Relaxed structures from a DFT study of Sb on Ga's site at the intrinsic stacking fault on (111) in GaSb (F-43m)

They can include metastable forms and reference structures, such as a clean host or a free molecule. Learned potentials proposed many of the starting structures, and made any amorphous part.

A guest at one site (Ga95Sb97), relaxed in r2SCAN:
192
Lattice="13.009 -7.5107 0 0 15.0215 0 0 0 28.3559" pbc="T T T"
Sb 13.007 -7.509 2.635
Sb 6.5 -3.753 2.631
Sb 10.842 -3.756 2.64
Sb 4.334 0.001 2.635
Sb 8.668 0.003 2.63
Sb 13.007 -0.001 2.631
Sb 2.166 3.756 2.635
Sb 6.499 3.755 2.64
Sb 10.841 3.758 2.631
Sb 4.334 7.51 2.631
Sb 8.672 7.513 2.631
Sb 2.166 11.271 2.64
Ga 8.668 -5.004 3.512
Ga 6.503 -1.25 3.517
Ga 2.166 -1.246 3.524
Ga 10.836 -1.249 3.511
Ga 0.002 2.503 3.524
Ga 4.331 2.503 3.524
Ga 8.674 2.507 3.511
Ga 13.007 2.501 3.512
Ga 2.166 6.261 3.517
Ga 6.506 6.262 3.511
Ga 10.839 6.26 3.517
Ga 4.334 10.012 3.511
Sb 8.664 -5.001 6.164
Sb 2.166 -1.243 6.178
Sb 6.501 -1.25 6.171
Sb 10.831 -1.246 6.163
Sb 0.004 2.502 6.178
Sb 4.328 2.502 6.178
Sb 8.677 2.51 6.163
Sb 13.007 2.497 6.164
Sb 2.166 6.259 6.171
Sb 6.51 6.264 6.163
Sb 10.84 6.261 6.17
Sb 4.334 10.008 6.163
Ga 10.832 -6.25 7.039
Ga 12.997 -2.499 7.039
Ga 6.51 1.26 7.039
Ga 4.344 5.012 7.039
Ga 0.001 12.51 7.039
Ga 4.332 12.51 7.039
Ga 8.669 -2.5 7.055
Ga 2.167 1.254 7.094
Ga 10.839 1.254 7.053
Ga 8.673 5.01 7.055
Ga 2.167 8.762 7.055
Ga 6.503 8.764 7.053
Sb 10.82 -6.249 9.689
Sb 8.667 -2.5 9.71
Sb 12.989 -2.491 9.688
Sb 6.519 1.262 9.689
Sb 10.837 1.253 9.706
Sb 4.35 5.019 9.688
Sb 8.673 5.011 9.71
Sb 13.006 4.989 9.689
Sb 2.166 8.76 9.71
Sb 6.501 8.763 9.706
Sb 4.335 12.499 9.688
Sb 2.166 1.254 9.76
Ga 4.375 -0.023 10.547
Ga 2.165 3.806 10.547
Ga 12.966 7.489 10.547
Ga 10.836 -3.752 10.593
Ga 8.673 0.003 10.599
Ga 13.003 0.005 10.597
Ga 6.505 3.758 10.593
Ga 10.838 3.754 10.597
Ga 4.336 7.514 10.599
Ga 8.667 7.514 10.597
Ga 2.166 11.265 10.593
Ga 6.504 11.264 10.597
Sb 4.583 -0.147 13.181
Sb 2.162 4.047 13.18
Sb 12.761 7.37 13.182
Sb 10.835 -3.754 13.266
Sb 8.703 -0.005 13.267
Sb 12.994 0.035 13.264
Sb 10.816 3.733 13.266
Sb 6.502 3.757 13.265
Sb 4.345 7.544 13.267
Sb 8.637 7.505 13.265
Sb 6.525 11.241 13.265
Sb 2.164 11.265 13.266
Sb 2.168 1.254 14.126
Ga 8.666 -2.501 14.161
Ga 12.958 -2.441 14.176
Ga 6.574 1.262 14.175
Ga 10.839 1.255 14.168
Ga 12.978 4.942 14.177
Ga 8.671 5.009 14.16
Ga 4.377 5.066 14.175
Ga 2.164 8.76 14.161
Ga 6.503 8.764 14.168
Ga 10.766 8.773 14.177
Ga 4.362 12.447 14.176
Sb 8.669 -2.502 16.832
Sb 13.002 -2.493 16.839
Sb 6.512 1.253 16.839
Sb 10.839 1.253 16.838
Sb 4.339 5.016 16.839
Sb 8.672 5.009 16.831
Sb 13.003 5 16.84
Sb 2.166 8.762 16.832
Sb 6.503 8.763 16.838
Sb 10.829 8.764 16.84
Sb 4.34 12.51 16.839
Sb 2.165 1.252 17.076
Ga 6.509 -3.758 17.731
Ga 10.835 -3.751 17.726
Ga 8.678 -0.002 17.73
Ga 13.007 0.009 17.731
Ga 6.507 3.759 17.726
Ga 10.833 3.753 17.731
Ga 4.335 7.519 17.73
Ga 8.664 7.509 17.731
Ga 2.167 11.263 17.726
Ga 4.374 -0.022 17.758
Ga 2.166 3.802 17.758
Ga 12.966 7.489 17.76
Sb 6.506 -3.756 20.383
Sb 10.837 -3.754 20.378
Sb 4.351 -0.009 20.402
Sb 8.673 -0.002 20.382
Sb 13.007 0.005 20.383
Sb 2.165 3.776 20.402
Sb 6.503 3.757 20.378
Sb 10.834 3.755 20.383
Sb 4.333 7.515 20.382
Sb 8.668 7.508 20.383
Sb 12.989 7.501 20.404
Sb 2.166 11.266 20.378
Ga 13.006 -5.005 21.26
Ga 6.517 -1.259 21.284
Ga 10.842 -1.25 21.264
Ga 4.335 2.505 21.259
Ga 8.669 2.502 21.263
Ga 13.005 2.507 21.263
Ga 2.166 6.276 21.284
Ga 6.499 6.26 21.263
Ga 10.824 6.251 21.285
Ga 4.336 10.018 21.264
Ga 8.672 10.012 21.263
Ga 2.166 13.769 21.26
Sb 8.672 -5.007 23.917
Sb 13.007 -5.006 23.915
Sb 2.166 -1.251 23.915
Sb 6.509 -1.255 23.933
Sb 10.84 -1.252 23.918
Sb 4.334 2.505 23.915
Sb 8.669 2.504 23.917
Sb 13.007 2.506 23.917
Sb 2.166 6.268 23.933
Sb 6.501 6.259 23.917
Sb 10.831 6.256 23.933
Sb 4.334 10.017 23.918
Ga 10.839 -6.258 24.802
Ga 4.334 -2.502 24.802
Ga 8.678 -2.506 24.809
Ga 13.007 -2.503 24.802
Ga 2.167 1.253 24.798
Ga 6.502 1.253 24.801
Ga 10.839 1.253 24.799
Ga 4.334 5.008 24.801
Ga 8.664 5.004 24.809
Ga 13.008 5.009 24.802
Ga 2.166 8.772 24.809
Ga 6.503 8.764 24.799
Sb 10.84 -6.257 27.455
Sb 4.333 -2.502 27.455
Sb 8.674 -2.505 27.46
Sb 13.007 -2.504 27.455
Sb 2.166 1.253 27.452
Sb 6.501 1.254 27.454
Sb 10.839 1.253 27.452
Sb 4.334 5.007 27.454
Sb 8.666 5.006 27.46
Sb 2.166 8.768 27.46
Sb 6.502 8.764 27.452
Sb -0.001 12.52 27.455
Ga 6.502 -3.754 28.334
Ga 10.842 -3.756 28.343
Ga -0.001 0.002 28.337
Ga 4.334 0.002 28.337
Ga 8.67 0.002 28.334
Ga 13.007 0.001 28.334
Ga 2.166 3.756 28.337
Ga 6.5 3.755 28.343
Ga 10.84 3.757 28.334
Ga 4.335 7.511 28.334
Ga 8.672 7.512 28.334
Ga 2.166 11.271 28.343

A guest at one site (Ga95Sb97), relaxed in r2SCAN:
192
Lattice="13.009 -7.5107 0 0 15.0215 0 0 0 28.3559" pbc="T T T"
Sb 10.842 -3.758 2.627
Sb 6.492 -3.749 2.613
Sb 0.002 -0.002 2.635
Sb 4.338 0 2.627
Sb 8.675 -0.002 2.632
Sb 2.171 3.753 2.627
Sb 6.521 3.762 2.613
Sb 10.844 3.754 2.627
Sb 0.002 7.492 2.613
Sb 4.339 7.509 2.632
Sb 8.675 7.51 2.627
Sb 2.169 11.264 2.627
Ga 8.658 -4.998 3.485
Ga 2.172 -1.254 3.515
Ga 6.505 -1.251 3.511
Ga 10.843 -1.256 3.512
Ga 0.003 2.504 3.514
Ga 4.356 2.512 3.485
Ga 8.678 2.503 3.512
Ga 2.171 6.254 3.511
Ga 6.51 6.259 3.512
Ga 10.842 6.257 3.515
Ga 0.003 9.992 3.484
Ga 4.336 10.014 3.512
Sb 8.651 -4.995 6.132
Sb 4.362 2.515 6.133
Sb 0.002 9.985 6.132
Sb 2.176 -1.257 6.172
Sb 6.506 -1.251 6.168
Sb 10.841 -1.254 6.168
Sb 0.002 2.509 6.172
Sb 8.677 2.501 6.168
Sb 2.172 6.256 6.168
Sb 6.507 6.259 6.168
Sb 10.837 6.254 6.173
Sb 4.337 10.012 6.168
Ga 10.814 -6.243 6.996
Ga 2.199 1.267 6.995
Ga 0.003 12.482 6.996
Ga 4.345 -2.509 7.057
Ga 8.673 -2.504 7.053
Ga 10.844 1.249 7.054
Ga 6.509 1.252 7.054
Ga 0.002 5.013 7.057
Ga 4.341 5.006 7.054
Ga 8.669 5.002 7.057
Ga 2.171 8.759 7.053
Ga 6.506 8.762 7.054
Sb 10.618 -6.129 9.623
Sb 2.394 1.38 9.623
Sb 0.003 12.254 9.623
Sb 4.339 -2.505 9.713
Sb 8.65 -2.482 9.708
Sb 10.835 1.217 9.709
Sb 6.538 1.26 9.709
Sb 0.002 5.007 9.713
Sb 4.363 5.028 9.709
Sb 8.674 5.005 9.712
Sb 2.178 8.728 9.708
Sb 6.474 8.771 9.709
Ga 6.507 -3.756 10.606
Ga 10.814 -3.694 10.612
Ga 4.405 -0.006 10.612
Ga 8.673 -0.002 10.604
Ga 10.805 3.698 10.612
Ga 2.2 3.815 10.612
Ga 6.508 3.754 10.607
Ga 0.003 7.51 10.606
Ga 4.337 7.508 10.604
Ga 8.608 7.505 10.612
Ga 2.21 11.208 10.612
Sb 0.001 15.019 10.608
Sb 6.508 -3.757 13.277
Sb 10.841 -3.752 13.279
Sb 4.344 -0.002 13.279
Sb 8.674 -0.002 13.274
Sb 10.84 3.75 13.278
Sb 2.173 3.759 13.279
Sb 6.506 3.753 13.277
Sb 0.003 7.511 13.277
Sb 4.338 7.509 13.274
Sb 8.67 7.509 13.278
Sb 2.174 11.26 13.279
Sb 0.003 -0.001 13.563
Ga 10.801 -6.236 14.217
Ga 4.341 -2.507 14.174
Ga 8.672 -2.501 14.172
Ga 6.511 1.25 14.173
Ga 10.84 1.246 14.171
Ga 2.212 1.274 14.217
Ga 0.002 5.009 14.174
Ga 4.34 5.009 14.173
Ga 8.672 5.004 14.174
Ga 2.172 8.757 14.172
Ga 6.501 8.76 14.171
Ga 0.002 12.468 14.217
Sb 4.337 -2.503 16.844
Sb 8.673 -2.502 16.84
Sb 10.843 1.247 16.839
Sb 6.511 1.252 16.84
Sb 0.003 5.003 16.844
Sb 4.342 5.009 16.84
Sb 8.679 5.008 16.844
Sb 2.172 8.758 16.84
Sb 6.504 8.763 16.839
Sb 10.823 -6.248 16.874
Sb 2.193 1.263 16.874
Sb 0.003 12.492 16.873
Ga 6.507 -3.755 17.726
Ga 10.84 -3.743 17.745
Ga 0.004 -0.001 17.709
Ga 4.354 -0.003 17.745
Ga 8.677 -0.001 17.727
Ga 10.836 3.744 17.744
Ga 2.177 3.768 17.745
Ga 6.51 3.756 17.727
Ga 0.004 7.508 17.726
Ga 4.341 7.51 17.727
Ga 8.663 7.508 17.744
Ga 2.181 11.255 17.744
Sb 6.508 -3.757 20.379
Sb 10.843 -3.75 20.391
Sb 0.003 -0.001 20.366
Sb 4.344 -0.005 20.391
Sb 8.675 -0.001 20.379
Sb 2.171 3.76 20.391
Sb 6.507 3.754 20.379
Sb 10.838 3.751 20.391
Sb 0.003 7.51 20.379
Sb 4.339 7.509 20.379
Sb 8.67 7.506 20.391
Sb 2.176 11.261 20.391
Ga 8.675 -5.008 21.263
Ga 2.168 -1.251 21.259
Ga 6.513 -1.256 21.267
Ga 10.844 -1.247 21.267
Ga 0.003 2.499 21.259
Ga 4.34 2.503 21.263
Ga 8.671 2.499 21.267
Ga 2.172 6.264 21.267
Ga 6.502 6.255 21.268
Ga 10.847 6.259 21.259
Ga 0.003 10.012 21.263
Ga 4.345 10.01 21.267
Sb 8.675 -5.009 23.917
Sb 2.168 -1.252 23.911
Sb 6.51 -1.254 23.917
Sb 10.843 -1.25 23.918
Sb 0.002 2.499 23.911
Sb 4.339 2.502 23.917
Sb 8.673 2.5 23.918
Sb 2.171 6.261 23.917
Sb 6.504 6.256 23.918
Sb 10.846 6.259 23.911
Sb 0.003 10.013 23.917
Sb 4.341 10.011 23.918
Ga 10.844 -6.261 24.797
Ga 4.337 -2.503 24.788
Ga 8.677 -2.505 24.8
Ga 6.506 1.249 24.8
Ga 2.17 1.25 24.797
Ga 10.843 1.252 24.8
Ga 0.003 5.003 24.788
Ga 4.337 5.005 24.8
Ga 8.678 5.007 24.788
Ga 2.172 8.763 24.8
Ga 6.509 8.76 24.8
Ga 0.003 12.517 24.797
Sb 4.334 -2.502 27.439
Sb 0.002 5 27.439
Sb 8.68 5.008 27.439
Sb 10.844 -6.261 27.451
Sb 8.675 -2.505 27.452
Sb 2.17 1.25 27.45
Sb 6.507 1.25 27.452
Sb 10.843 1.25 27.452
Sb 4.338 5.005 27.452
Sb 2.171 8.761 27.452
Sb 6.507 8.761 27.452
Sb 0.002 12.517 27.451
Ga 6.499 -3.752 28.32
Ga 10.845 -3.757 28.331
Ga 0.003 -0.001 28.335
Ga 4.338 -0.003 28.331
Ga 8.676 -0.001 28.334
Ga 2.169 3.754 28.331
Ga 6.515 3.758 28.32
Ga 10.843 3.755 28.331
Ga 0.003 7.5 28.32
Ga 4.339 7.509 28.334
Ga 8.676 7.508 28.331
Ga 2.172 11.266 28.331

A guest at one site (Ga95Sb97), relaxed in r2SCAN:
192
Lattice="13.009 -7.5107 0 0 15.0215 0 0 0 28.3559" pbc="T T T"
Sb 6.511 -3.759 2.644
Sb 10.843 -3.758 2.64
Sb 0.003 -0.002 2.636
Sb 4.338 -0.001 2.64
Sb 8.675 -0.001 2.633
Sb 2.171 3.752 2.64
Sb 6.503 3.751 2.644
Sb 10.845 3.755 2.64
Sb 0.003 7.514 2.644
Sb 4.339 7.509 2.633
Sb 8.676 7.51 2.64
Sb 2.169 11.265 2.64
Ga 8.678 -5.01 3.528
Ga 2.17 -1.252 3.522
Ga 6.508 -1.252 3.517
Ga 10.843 -1.253 3.517
Ga 0.003 2.501 3.522
Ga 4.336 2.501 3.528
Ga 8.676 2.501 3.517
Ga 2.172 6.258 3.517
Ga 6.507 6.259 3.517
Ga 10.845 6.258 3.522
Ga 0.003 10.016 3.528
Ga 4.339 10.012 3.517
Sb 8.678 -5.01 6.181
Sb 2.17 -1.253 6.176
Sb 6.508 -1.252 6.169
Sb 10.842 -1.254 6.169
Sb 0.003 2.501 6.176
Sb 4.336 2.5 6.181
Sb 8.676 2.501 6.169
Sb 2.173 6.257 6.169
Sb 6.507 6.259 6.169
Sb 10.845 6.258 6.177
Sb 0.003 10.016 6.181
Sb 4.338 10.012 6.169
Ga 4.341 -2.506 7.048
Ga 0.003 5.008 7.048
Ga 8.674 5.005 7.048
Ga 10.847 -6.262 7.066
Ga 8.674 -2.504 7.053
Ga 2.168 1.249 7.066
Ga 10.844 1.248 7.053
Ga 6.51 1.252 7.053
Ga 4.341 5.007 7.053
Ga 2.171 8.759 7.053
Ga 6.505 8.763 7.053
Ga 0.003 12.52 7.066
Sb 10.848 -6.263 9.72
Sb 4.343 -2.508 9.698
Sb 8.671 -2.502 9.704
Sb 2.166 1.247 9.72
Sb 10.843 1.245 9.704
Sb 6.511 1.252 9.704
Sb 0.002 5.01 9.698
Sb 4.343 5.008 9.704
Sb 8.671 5.003 9.698
Sb 2.171 8.756 9.704
Sb 6.502 8.763 9.704
Sb 0.002 12.521 9.72
Ga 6.508 -3.757 10.597
Ga 10.843 -3.749 10.581
Ga 0.003 -0.001 10.637
Ga 4.346 -0.005 10.58
Ga 8.675 -0.001 10.597
Ga 10.837 3.749 10.58
Ga 2.172 3.762 10.58
Ga 6.507 3.754 10.597
Ga 0.003 7.51 10.597
Ga 4.339 7.509 10.597
Ga 8.668 7.506 10.58
Ga 2.177 11.26 10.581
Sb 10.842 -3.736 13.246
Sb 4.356 -0.012 13.246
Sb 10.825 3.743 13.246
Sb 2.171 3.774 13.246
Sb 8.657 7.499 13.246
Sb 2.188 11.253 13.246
Sb 6.511 -3.76 13.269
Sb 0.002 -0.002 13.319
Sb 8.675 -0.002 13.266
Sb 6.502 3.751 13.269
Sb 0.002 7.514 13.269
Sb 4.339 7.509 13.266
Ga 10.8 -6.236 14.107
Ga 2.211 1.274 14.107
Ga 0.002 12.466 14.107
Ga 4.341 -2.508 14.155
Ga 8.674 -2.502 14.16
Ga 6.508 1.247 14.16
Ga 10.839 1.249 14.161
Ga 0.001 5.009 14.155
Ga 4.337 5.008 14.16
Ga 8.67 5.003 14.155
Ga 2.173 8.758 14.16
Ga 6.504 8.758 14.161
Sb 10.586 -6.108 16.733
Sb 2.424 1.396 16.734
Sb 0.006 12.217 16.733
Sb 4.344 -2.506 16.826
Sb 8.653 -2.479 16.827
Sb 10.833 1.22 16.829
Sb 6.538 1.257 16.828
Sb 0.004 5.011 16.826
Sb 4.36 5.029 16.828
Sb 8.673 5.004 16.825
Sb 2.182 8.729 16.827
Sb 6.475 8.767 16.829
Ga 6.512 -3.759 17.719
Ga 10.819 -3.684 17.732
Ga 4.41 -0.013 17.732
Ga 8.674 -0.002 17.725
Ga 10.798 3.699 17.731
Ga 2.196 3.821 17.732
Ga 6.505 3.753 17.719
Ga 0.003 7.515 17.719
Ga 4.338 7.508 17.725
Ga 8.605 7.498 17.731
Ga 2.222 11.207 17.732
Sb 0 15.018 17.662
Sb 6.503 -3.754 20.374
Sb 10.837 -3.751 20.382
Sb 4.346 0.001 20.382
Sb 8.675 -0.001 20.38
Sb 10.842 3.746 20.381
Sb 2.177 3.759 20.382
Sb 6.511 3.756 20.374
Sb 0.003 7.505 20.374
Sb 4.339 7.509 20.38
Sb 8.668 7.512 20.381
Sb 2.172 11.256 20.382
Sb 0.003 -0.001 20.59
Ga 8.668 -5.005 21.264
Ga 2.209 -1.275 21.299
Ga 6.513 -1.255 21.269
Ga 10.843 -1.248 21.269
Ga 0.002 2.546 21.299
Ga 4.346 2.506 21.264
Ga 8.672 2.499 21.269
Ga 10.807 6.236 21.299
Ga 2.172 6.263 21.269
Ga 6.503 6.256 21.269
Ga 0.003 10.005 21.264
Ga 4.343 10.009 21.269
Sb 8.674 -5.008 23.918
Sb 2.186 -1.262 23.944
Sb 6.509 -1.255 23.923
Sb 10.844 -1.251 23.923
Sb 0.003 2.52 23.944
Sb 4.34 2.503 23.918
Sb 8.673 2.502 23.923
Sb 10.828 6.248 23.944
Sb 2.17 6.26 23.923
Sb 6.506 6.255 23.923
Sb 0.003 10.011 23.918
Sb 4.341 10.012 23.923
Ga 10.842 -6.259 24.802
Ga 4.352 -2.513 24.825
Ga 8.677 -2.504 24.804
Ga 6.507 1.249 24.804
Ga 2.173 1.252 24.802
Ga 10.843 1.252 24.804
Ga 0.003 5.021 24.825
Ga 4.337 5.006 24.804
Ga 8.663 4.999 24.825
Ga 2.172 8.763 24.804
Ga 6.508 8.759 24.804
Ga 0.003 12.514 24.802
Sb 10.842 -6.26 27.456
Sb 4.346 -2.509 27.474
Sb 8.676 -2.506 27.458
Sb 6.506 1.25 27.457
Sb 2.172 1.251 27.456
Sb 10.844 1.252 27.457
Sb 0.003 5.014 27.474
Sb 4.338 5.005 27.457
Sb 8.668 5.002 27.474
Sb 2.17 8.763 27.457
Sb 6.509 8.761 27.457
Sb 0.003 12.515 27.456
Ga 6.514 -3.761 28.35
Ga 10.844 -3.757 28.343
Ga 0.003 -0.001 28.337
Ga 4.339 -0.001 28.343
Ga 8.676 -0.001 28.337
Ga 2.171 3.754 28.343
Ga 6.501 3.75 28.349
Ga 10.844 3.754 28.343
Ga 0.003 7.517 28.35
Ga 4.339 7.51 28.337
Ga 8.676 7.51 28.343
Ga 2.171 11.265 28.343

A guest at one site (Ga95Sb97), relaxed in r2SCAN:
192
Lattice="13.009 -7.5107 0 0 15.0215 0 0 0 28.3559" pbc="T T T"
Ga 4.384 -0.027 0.046
Ga 2.171 3.806 0.046
Ga 12.97 7.485 0.045
Sb 6.51 -3.757 2.646
Sb 10.842 -3.756 2.642
Sb 8.677 -0.004 2.646
Sb 6.508 3.755 2.642
Sb 10.841 3.754 2.645
Sb 0.004 7.511 2.645
Sb 4.337 7.512 2.646
Sb 8.675 7.507 2.645
Sb 2.171 11.263 2.642
Sb 4.363 -0.015 2.684
Sb 2.171 3.781 2.684
Sb 12.989 7.496 2.683
Ga 10.846 -1.252 3.526
Ga 0.001 2.504 3.528
Ga 4.342 2.504 3.529
Ga 8.676 2.5 3.525
Ga 6.506 6.259 3.525
Ga 0.001 10.014 3.526
Ga 4.341 10.014 3.526
Ga 8.676 10.011 3.526
Ga 2.171 13.766 3.528
Ga 6.526 -1.264 3.559
Ga 10.826 6.247 3.558
Ga 2.171 6.279 3.559
Sb 8.677 -5.009 6.18
Sb 6.519 -1.26 6.205
Sb 10.845 -1.254 6.18
Sb 0.001 2.503 6.182
Sb 4.341 2.503 6.182
Sb 8.674 2.502 6.179
Sb 2.171 6.27 6.204
Sb 6.507 6.257 6.18
Sb 10.833 6.251 6.204
Sb 0.003 10.014 6.18
Sb 4.339 10.014 6.18
Sb 2.171 13.766 6.182
Ga 10.843 -6.26 7.066
Ga 4.34 -2.506 7.066
Ga 8.686 -2.51 7.076
Ga 2.171 1.251 7.06
Ga 6.509 1.251 7.066
Ga 10.844 1.251 7.058
Ga 0.003 5.007 7.066
Ga 4.34 5.007 7.066
Ga 8.667 5.001 7.075
Ga 2.172 8.773 7.076
Ga 6.508 8.761 7.058
Ga 0.003 12.516 7.066
Sb 10.844 -6.259 9.716
Sb 8.68 -2.508 9.724
Sb 2.171 1.25 9.712
Sb 6.507 1.252 9.716
Sb 10.843 1.25 9.709
Sb 0.001 5.004 9.716
Sb 4.34 5.004 9.716
Sb 8.67 5.003 9.723
Sb 2.171 8.767 9.724
Sb 6.507 8.761 9.709
Sb 0.004 12.516 9.716
Sb 4.337 12.516 9.716
Ga 10.846 -3.758 10.61
Ga 0.003 -0.001 10.599
Ga 4.339 -0.001 10.599
Ga 8.676 0 10.597
Ga 2.171 3.754 10.599
Ga 6.505 3.752 10.61
Ga 10.845 3.753 10.597
Ga 0.001 7.509 10.596
Ga 4.341 7.509 10.597
Ga 8.675 7.511 10.597
Ga 2.171 11.268 10.61
Ga 6.507 11.263 10.596
Sb 10.842 -3.758 13.276
Sb 0.002 -0.002 13.268
Sb 4.338 -0.002 13.267
Sb 8.675 0.002 13.263
Sb 13.007 -0.004 13.262
Sb 2.17 3.753 13.267
Sb 6.507 3.753 13.275
Sb 10.846 3.751 13.263
Sb 4.342 7.507 13.264
Sb 8.674 7.513 13.263
Sb 2.17 11.264 13.276
Sb 6.503 11.262 13.262
Ga 8.666 -2.502 14.147
Ga 8.681 5.009 14.147
Ga 2.169 8.752 14.147
Ga 4.34 -2.505 14.157
Ga 2.169 1.249 14.16
Ga 6.506 1.248 14.158
Ga 10.842 1.249 14.159
Ga 0.003 5.006 14.157
Ga 4.336 5.006 14.158
Ga 6.506 8.76 14.159
Ga 10.842 8.758 14.158
Ga -0.001 12.516 14.158
Sb 10.843 -6.259 16.823
Sb 4.34 -2.506 16.823
Sb 8.661 -2.496 16.808
Sb 2.171 1.251 16.829
Sb 6.509 1.252 16.823
Sb 10.844 1.251 16.827
Sb 0.002 5.007 16.823
Sb 4.342 5.006 16.823
Sb 8.691 5.015 16.809
Sb 2.171 8.745 16.808
Sb 6.508 8.762 16.827
Sb 0.004 12.515 16.823
Ga 6.506 -3.755 17.712
Ga 10.827 -3.745 17.685
Ga 0.001 -0.002 17.71
Ga 4.343 -0.002 17.709
Ga 8.675 0.001 17.711
Ga 2.172 3.757 17.709
Ga 6.526 3.765 17.685
Ga 10.847 3.755 17.712
Ga 0.004 7.508 17.712
Ga 4.34 7.508 17.712
Ga 8.678 7.511 17.712
Ga 2.172 11.245 17.685
Sb 10.819 -3.743 20.33
Sb 6.529 3.767 20.331
Sb 2.17 11.237 20.33
Sb 4.345 -0.006 20.363
Sb 8.676 0 20.366
Sb 2.17 3.762 20.363
Sb 10.843 3.752 20.367
Sb 0 7.51 20.366
Sb 4.34 7.51 20.366
Sb 8.673 7.51 20.366
Sb 13.004 7.505 20.364
Sb 6.506 11.263 20.366
Ga 12.985 -4.993 21.183
Ga 4.364 2.517 21.183
Ga 2.171 13.737 21.183
Ga 8.675 -5.008 21.252
Ga 6.514 -1.257 21.251
Ga 10.843 -1.253 21.252
Ga 8.675 2.502 21.253
Ga 2.171 6.265 21.251
Ga 6.507 6.258 21.253
Ga 10.837 6.254 21.251
Ga 0.003 10.013 21.253
Ga 4.339 10.013 21.252
Sb 12.791 -4.878 23.808
Sb 4.556 2.628 23.809
Sb 2.173 13.513 23.808
Sb 6.51 -1.255 23.908
Sb 10.823 -1.233 23.908
Sb 8.701 2.509 23.909
Sb 13.004 2.476 23.91
Sb 2.171 6.262 23.908
Sb 6.526 6.277 23.909
Sb 10.84 6.256 23.908
Sb 4.346 9.985 23.908
Sb 8.648 10.02 23.909
Ga 8.677 -2.506 24.8
Ga 12.989 -2.446 24.806
Sb 2.169 1.25 24.811
Ga 6.566 1.241 24.806
Ga 10.842 1.25 24.802
Ga 8.673 5.005 24.8
Ga 12.974 4.959 24.805
Ga 4.36 5.062 24.806
Ga 2.171 8.764 24.8
Ga 6.506 8.761 24.802
Ga 10.784 8.752 24.805
Ga 4.378 12.468 24.806
Sb 10.842 -6.257 27.46
Sb 8.672 -2.502 27.455
Sb 13.007 -2.504 27.46
Sb 6.51 1.254 27.46
Sb 10.843 1.251 27.459
Sb 4.343 5.007 27.46
Sb 8.678 5.008 27.456
Sb 2.171 8.757 27.455
Sb 6.507 8.761 27.46
Sb 0.004 12.513 27.46
Sb 4.337 12.512 27.46
Sb 2.172 1.252 27.761
Ga 6.509 -3.758 28.347
Ga 10.838 -3.753 28.345
Ga 8.678 -0.001 28.347
Ga 6.513 3.758 28.346
Ga 10.843 3.753 28.347
Ga 0.002 7.512 28.347
Ga 4.341 7.512 28.347
Ga 8.674 7.51 28.347
Ga 2.171 11.258 28.345
